Relaxed structures from a DFT study of EtSH adsorbed on Ru(0001), with a quarter layer of O in hcp hollows (2×2)

They can include metastable forms and reference structures, such as a clean host or a free molecule. Learned potentials proposed many of the starting structures, and made any amorphous part.

A slab (C2H6O4Ru64S), relaxed in r2SCAN+rVV10 with the first 32 atoms held:
77
Lattice="10.788 0 0 -5.394 9.3427 0 0 0 28" pbc="T T F"
Ru 0 1.557 5
Ru 2.697 1.557 5
Ru 5.394 1.557 5
Ru 8.091 1.557 5
Ru -1.349 3.893 5
Ru 1.349 3.893 5
Ru 4.045 3.893 5
Ru 6.743 3.893 5
Ru -2.697 6.229 5
Ru 0 6.229 5
Ru 2.697 6.229 5
Ru 5.394 6.229 5
Ru -4.045 8.564 5
Ru -1.349 8.564 5
Ru 1.349 8.564 5
Ru 4.045 8.564 5
Ru 1.349 0.779 7.126
Ru 4.045 0.779 7.126
Ru 6.743 0.779 7.126
Ru 9.44 0.779 7.126
Ru 0 3.114 7.126
Ru 2.697 3.114 7.126
Ru 5.394 3.114 7.126
Ru 8.091 3.114 7.126
Ru -1.349 5.45 7.126
Ru 1.349 5.45 7.126
Ru 4.045 5.45 7.126
Ru 6.743 5.45 7.126
Ru -2.697 7.786 7.126
Ru 0 7.786 7.126
Ru 2.697 7.786 7.126
Ru 5.394 7.786 7.126
Ru 0.01 1.555 9.215
Ru 5.4 1.554 9.214
Ru -2.69 6.226 9.214
Ru 2.704 6.225 9.213
Ru 2.701 1.529 9.272
Ru 8.096 1.528 9.268
Ru -1.32 3.903 9.274
Ru 1.328 3.906 9.268
Ru 4.071 3.901 9.273
Ru 6.719 3.908 9.27
Ru 0.005 6.2 9.27
Ru 5.4 6.201 9.273
Ru -4.019 8.575 9.274
Ru -1.372 8.579 9.269
Ru 1.377 8.575 9.267
Ru 4.022 8.578 9.265
Ru 2.702 3.12 11.338
Ru 8.09 3.114 11.266
Ru 1.269 5.423 11.35
Ru 0.001 7.787 11.263
Ru 5.393 7.786 11.265
Ru 1.428 0.719 11.36
Ru 3.98 0.727 11.356
Ru 6.833 0.727 11.357
Ru 9.361 0.732 11.357
Ru -0.014 3.204 11.359
Ru 5.407 3.203 11.355
Ru -1.264 5.404 11.361
Ru 4.137 5.412 11.356
Ru 6.668 5.408 11.364
Ru -2.696 7.872 11.361
Ru 2.698 7.874 11.36
O -0.004 1.544 12.484
O 5.42 1.548 12.491
O -2.689 6.225 12.498
O 2.705 6.233 12.507
S 2.387 3.258 13.707
H 2.659 4.562 13.937
H 3.483 0.536 14.129
H 4.672 2.771 14.341
C 3.704 2.583 14.803
C 3.47 1.11 15.059
H 2.51 0.938 15.549
H 4.265 0.72 15.696
H 3.617 3.168 15.72

A slab (C2H6O4Ru64S), relaxed in r2SCAN+rVV10 with the first 32 atoms held:
77
Lattice="10.788 0 0 -5.394 9.3427 0 0 0 28" pbc="T T F"
Ru 0 1.557 5
Ru 2.697 1.557 5
Ru 5.394 1.557 5
Ru 8.091 1.557 5
Ru -1.349 3.893 5
Ru 1.349 3.893 5
Ru 4.045 3.893 5
Ru 6.743 3.893 5
Ru -2.697 6.229 5
Ru 0 6.229 5
Ru 2.697 6.229 5
Ru 5.394 6.229 5
Ru -4.045 8.564 5
Ru -1.349 8.564 5
Ru 1.349 8.564 5
Ru 4.045 8.564 5
Ru 1.349 0.779 7.126
Ru 4.045 0.779 7.126
Ru 6.743 0.779 7.126
Ru 9.44 0.779 7.126
Ru 0 3.114 7.126
Ru 2.697 3.114 7.126
Ru 5.394 3.114 7.126
Ru 8.091 3.114 7.126
Ru -1.349 5.45 7.126
Ru 1.349 5.45 7.126
Ru 4.045 5.45 7.126
Ru 6.743 5.45 7.126
Ru -2.697 7.786 7.126
Ru 0 7.786 7.126
Ru 2.697 7.786 7.126
Ru 5.394 7.786 7.126
Ru 0.008 1.554 9.214
Ru 5.401 1.553 9.213
Ru -2.69 6.224 9.214
Ru 2.704 6.222 9.214
Ru 2.7 1.531 9.274
Ru 8.095 1.527 9.267
Ru -1.32 3.902 9.271
Ru 1.325 3.906 9.268
Ru 4.07 3.902 9.271
Ru 6.719 3.907 9.267
Ru 0.006 6.199 9.273
Ru 5.399 6.2 9.275
Ru -4.018 8.574 9.274
Ru -1.373 8.577 9.269
Ru 1.376 8.575 9.268
Ru 4.022 8.578 9.266
Ru 2.7 3.107 11.338
Ru 8.091 3.113 11.263
Ru 0.001 7.786 11.265
Ru 5.394 7.787 11.266
Ru 1.428 0.719 11.358
Ru 3.976 0.723 11.353
Ru 6.827 0.73 11.361
Ru 9.358 0.731 11.356
Ru -0.01 3.196 11.356
Ru 5.412 3.198 11.35
Ru -1.264 5.401 11.36
Ru 1.268 5.416 11.357
Ru 4.141 5.413 11.361
Ru 6.67 5.405 11.362
Ru -2.695 7.872 11.364
Ru 2.695 7.877 11.357
O -0.008 1.539 12.492
O 5.406 1.55 12.506
O -2.689 6.224 12.497
O 2.702 6.239 12.484
S 2.983 3.311 13.707
H 3.948 2.396 13.944
H 0.075 3.784 14.099
H 1.375 1.624 14.364
C 1.715 2.558 14.809
C 0.575 3.527 15.037
H 0.923 4.452 15.499
H 2.254 2.349 15.734
H -0.169 3.067 15.69

A slab (C2H6O4Ru64S), relaxed in r2SCAN+rVV10 with the first 32 atoms held:
77
Lattice="10.788 0 0 -5.394 9.3427 0 0 0 28" pbc="T T F"
Ru 0 1.557 5
Ru 2.697 1.557 5
Ru 5.394 1.557 5
Ru 8.091 1.557 5
Ru -1.349 3.893 5
Ru 1.349 3.893 5
Ru 4.045 3.893 5
Ru 6.743 3.893 5
Ru -2.697 6.229 5
Ru 0 6.229 5
Ru 2.697 6.229 5
Ru 5.394 6.229 5
Ru -4.045 8.564 5
Ru -1.349 8.564 5
Ru 1.349 8.564 5
Ru 4.045 8.564 5
Ru 1.349 0.779 7.126
Ru 4.045 0.779 7.126
Ru 6.743 0.779 7.126
Ru 9.44 0.779 7.126
Ru 0 3.114 7.126
Ru 2.697 3.114 7.126
Ru 5.394 3.114 7.126
Ru 8.091 3.114 7.126
Ru -1.349 5.45 7.126
Ru 1.349 5.45 7.126
Ru 4.045 5.45 7.126
Ru 6.743 5.45 7.126
Ru -2.697 7.786 7.126
Ru 0 7.786 7.126
Ru 2.697 7.786 7.126
Ru 5.394 7.786 7.126
Ru 0.009 1.554 9.214
Ru 5.401 1.553 9.213
Ru -2.69 6.225 9.215
Ru 2.704 6.224 9.213
Ru 2.702 1.529 9.273
Ru 8.097 1.528 9.268
Ru -1.32 3.902 9.274
Ru 1.326 3.905 9.266
Ru 4.072 3.901 9.273
Ru 6.719 3.907 9.27
Ru 0.004 6.2 9.27
Ru 5.4 6.2 9.274
Ru -4.018 8.575 9.275
Ru -1.373 8.58 9.27
Ru 1.377 8.574 9.267
Ru 4.022 8.577 9.266
Ru 2.705 3.122 11.335
Ru 8.091 3.113 11.265
Ru 1.268 5.422 11.348
Ru 0.001 7.786 11.263
Ru 5.393 7.785 11.266
Ru 1.429 0.719 11.362
Ru 3.978 0.725 11.357
Ru 6.833 0.725 11.356
Ru 9.361 0.731 11.357
Ru -0.013 3.202 11.359
Ru 5.408 3.199 11.354
Ru -1.264 5.403 11.362
Ru 4.136 5.411 11.358
Ru 6.667 5.407 11.364
Ru -2.696 7.871 11.363
Ru 2.698 7.872 11.36
O -0.006 1.544 12.484
O 5.417 1.54 12.488
O -2.69 6.222 12.498
O 2.702 6.231 12.507
S 2.43 3.21 13.704
H 2.469 4.54 13.949
H 4.763 3.33 14.296
H 4.056 1.742 14.584
C 3.902 2.812 14.722
C 3.654 3.183 16.17
H 3.495 4.256 16.284
H 2.784 2.662 16.571
H 4.525 2.909 16.769

A slab (C2H6O4Ru64S), relaxed in rev-vdW-DF2 with the first 32 atoms held:
77
Lattice="10.8452 0 0 -5.4226 9.3922 0 0 0 28.1484" pbc="T T F"
Ru 0 1.565 5.027
Ru 2.711 1.565 5.027
Ru 5.423 1.565 5.027
Ru 8.134 1.565 5.027
Ru -1.356 3.914 5.027
Ru 1.356 3.914 5.027
Ru 4.066 3.914 5.027
Ru 6.779 3.914 5.027
Ru -2.711 6.262 5.027
Ru 0 6.262 5.027
Ru 2.711 6.262 5.027
Ru 5.423 6.262 5.027
Ru -4.066 8.609 5.027
Ru -1.356 8.609 5.027
Ru 1.356 8.609 5.027
Ru 4.066 8.609 5.027
Ru 1.356 0.783 7.164
Ru 4.066 0.783 7.164
Ru 6.779 0.783 7.164
Ru 9.49 0.783 7.164
Ru 0 3.131 7.164
Ru 2.711 3.131 7.164
Ru 5.423 3.131 7.164
Ru 8.134 3.131 7.164
Ru -1.356 5.479 7.164
Ru 1.356 5.479 7.164
Ru 4.066 5.479 7.164
Ru 6.779 5.479 7.164
Ru -2.711 7.827 7.164
Ru 0 7.827 7.164
Ru 2.711 7.827 7.164
Ru 5.423 7.827 7.164
Ru 2.715 1.539 9.319
Ru 8.138 1.539 9.315
Ru 0.009 1.563 9.265
Ru 5.429 1.562 9.264
Ru -1.33 3.924 9.321
Ru 1.336 3.925 9.316
Ru 4.09 3.921 9.32
Ru 6.755 3.927 9.316
Ru 0.004 6.235 9.317
Ru 5.428 6.236 9.319
Ru -2.705 6.259 9.265
Ru 2.717 6.258 9.264
Ru -4.043 8.621 9.32
Ru -1.377 8.624 9.315
Ru 1.382 8.619 9.314
Ru 4.045 8.622 9.312
Ru 8.133 3.13 11.328
Ru 0.001 7.828 11.325
Ru 5.422 7.827 11.328
Ru 1.433 0.723 11.419
Ru 4.003 0.733 11.414
Ru 6.867 0.732 11.417
Ru 9.413 0.738 11.417
Ru 2.716 3.137 11.399
Ru -0.017 3.218 11.417
Ru 5.435 3.217 11.413
Ru -1.273 5.434 11.421
Ru 4.157 5.442 11.414
Ru 6.705 5.439 11.423
Ru 1.278 5.454 11.409
Ru -2.711 7.911 11.42
Ru 2.711 7.912 11.42
O -0.003 1.553 12.552
O 5.446 1.557 12.557
O -2.704 6.258 12.564
O 2.719 6.263 12.575
S 2.377 3.278 13.779
H 2.696 4.583 14.012
H 3.397 0.508 14.217
H 4.658 2.712 14.427
C 3.675 2.559 14.89
C 3.389 1.091 15.151
H 2.412 0.949 15.634
H 4.168 0.675 15.806
H 3.604 3.156 15.81

A slab (C2H6O4Ru64S), relaxed in vdW-DF2 with the first 32 atoms held:
77
Lattice="11.1785 0 0 -5.5893 9.6809 0 0 0 29.0136" pbc="T T F"
Ru 0 1.613 5.181
Ru 2.795 1.613 5.181
Ru 5.589 1.613 5.181
Ru 8.384 1.613 5.181
Ru -1.398 4.034 5.181
Ru 1.398 4.034 5.181
Ru 4.191 4.034 5.181
Ru 6.987 4.034 5.181
Ru -2.795 6.455 5.181
Ru 0 6.455 5.181
Ru 2.795 6.455 5.181
Ru 5.589 6.455 5.181
Ru -4.191 8.874 5.181
Ru -1.398 8.874 5.181
Ru 1.398 8.874 5.181
Ru 4.191 8.874 5.181
Ru 1.398 0.807 7.384
Ru 4.191 0.807 7.384
Ru 6.987 0.807 7.384
Ru 9.782 0.807 7.384
Ru 0 3.227 7.384
Ru 2.795 3.227 7.384
Ru 5.589 3.227 7.384
Ru 8.384 3.227 7.384
Ru -1.398 5.647 7.384
Ru 1.398 5.647 7.384
Ru 4.191 5.647 7.384
Ru 6.987 5.647 7.384
Ru -2.795 8.068 7.384
Ru 0 8.068 7.384
Ru 2.795 8.068 7.384
Ru 5.589 8.068 7.384
Ru 0.008 1.611 9.541
Ru 5.595 1.611 9.54
Ru -2.788 6.452 9.54
Ru 2.8 6.451 9.541
Ru 2.798 1.587 9.614
Ru 8.389 1.58 9.605
Ru -1.367 4.047 9.609
Ru 1.377 4.046 9.61
Ru 4.216 4.042 9.615
Ru 6.959 4.05 9.604
Ru 0.004 6.422 9.605
Ru 5.594 6.422 9.608
Ru -4.162 8.888 9.609
Ru -1.424 8.892 9.603
Ru 1.43 8.887 9.605
Ru 4.165 8.89 9.601
Ru 8.383 3.226 11.666
Ru 0.001 8.069 11.665
Ru 5.588 8.068 11.667
Ru 1.488 0.737 11.772
Ru 4.114 0.745 11.766
Ru 7.089 0.748 11.775
Ru 9.691 0.753 11.774
Ru 2.8 3.232 11.757
Ru -0.019 3.33 11.768
Ru 5.605 3.33 11.765
Ru -1.302 5.595 11.776
Ru 1.303 5.615 11.762
Ru 4.299 5.604 11.767
Ru 6.901 5.6 11.777
Ru -2.794 8.166 11.774
Ru 2.795 8.169 11.777
O 0.002 1.604 12.894
O 5.609 1.606 12.9
O -2.787 6.45 12.908
O 2.803 6.451 12.914
S 2.499 3.37 14.286
H 2.837 4.666 14.487
H 3.528 0.566 14.77
H 4.81 2.757 14.853
C 3.86 2.637 15.368
C 3.561 1.169 15.679
H 2.609 1.057 16.202
H 4.355 0.768 16.313
H 3.847 3.249 16.27
